Relaxed crystal structures

Li2CuBeP2 (P-4m2), relaxed in r2SCAN:
{"group": "P-4m2", "cell": {"a": 3.61, "c": 6.193}, "sites": [["Be", "1a", 0, 0, 0], ["Cu", "1b", 0.5, 0.5, 0], ["Li", "2g", 0, 0.5, 0.6467], ["P", "2g", 0, 0.5, 0.2292]]}

Li2ScP2 (P-3m1), relaxed in r2SCAN:
{"group": "P-3m1", "cell": {"a": 3.922, "c": 6.467}, "sites": [["Sc", "1a", 0, 0, 0], ["Li", "2d", "1/3", "2/3", 0.6274], ["P", "2d", "1/3", "2/3", 0.2225]]}

Li2CoBeP2 (P-4m2), relaxed in r2SCAN:
{"group": "P-4m2", "cell": {"a": 3.535, "c": 6.116}, "sites": [["Be", "1a", 0, 0, 0], ["Co", "1b", 0.5, 0.5, 0], ["Li", "2g", 0, 0.5, 0.6485], ["P", "2g", 0, 0.5, 0.2237]]}

Li2RhBeP2 (P-4m2), relaxed in r2SCAN:
{"group": "P-4m2", "cell": {"a": 3.585, "c": 6.325}, "sites": [["Be", "1a", 0, 0, 0], ["Rh", "1b", 0.5, 0.5, 0], ["Li", "2g", 0, 0.5, 0.6469], ["P", "2g", 0, 0.5, 0.239]]}

LiZr3P4 (Pm-3m), relaxed in r2SCAN:
{"group": "Pm-3m", "cell": {"a": 5.28}, "sites": [["Li", "1a", 0, 0, 0], ["Zr", "3c", 0, 0.5, 0.5], ["P", "1b", 0.5, 0.5, 0.5], ["P", "3d", 0.5, 0, 0]]}

LiTi3P4 (R-3m), relaxed in r2SCAN:
{"group": "R-3m", "cell": {"a": 3.546, "c": 36.127}, "sites": [["Li", "3b", 0, 0, 0.5], ["Ti", "3a", 0, 0, 0], ["Ti", "6c", 0, 0, 0.0841], ["P", "6c", 0, 0, 0.2134], ["P", "6c", 0, 0, 0.374]]}

LiTi3P4 (C2/m), relaxed in r2SCAN:
{"group": "C2/m", "cell": {"a": 13.397, "b": 3.494, "c": 6.113, "beta": 116.5}, "sites": [["Ti", "2a", 0, 0, 0], ["Li", "2d", 0, 0.5, 0.5], ["Ti", "4i", 0.251, 0, 0.2482], ["P", "4i", 0.3751, 0, 0.7105], ["P", "4i", 0.8715, 0, 0.1979]]}

LiZr3P4 (Cmmm), relaxed in PBEsol:
{"group": "Cmmm", "cell": {"a": 10.419, "b": 7.433, "c": 3.69}, "sites": [["Li", "2a", 0, 0, 0], ["Zr", "2b", 0.5, 0, 0], ["Zr", "4f", 0.25, 0.25, 0.5], ["P", "4g", 0.2471, 0, 0], ["P", "4j", 0, 0.2489, 0.5]]}

LiZr3P4 (I4/mmm), relaxed in PBEsol:
{"group": "I4/mmm", "cell": {"a": 5.227, "c": 10.436}, "sites": [["Li", "2a", 0, 0, 0], ["Zr", "2b", 0, 0, 0.5], ["Zr", "4d", 0, 0.5, 0.25], ["P", "4c", 0, 0.5, 0], ["P", "4e", 0, 0, 0.2478]]}

Li3ZrP2 (P-3m1), relaxed in PBEsol:
{"group": "P-3m1", "cell": {"a": 3.91, "c": 6.315}, "sites": [["Zr", "1a", 0, 0, 0], ["Li", "1b", 0, 0, 0.5], ["Li", "2d", "1/3", "2/3", 0.6606], ["P", "2d", "1/3", "2/3", 0.2439]]}
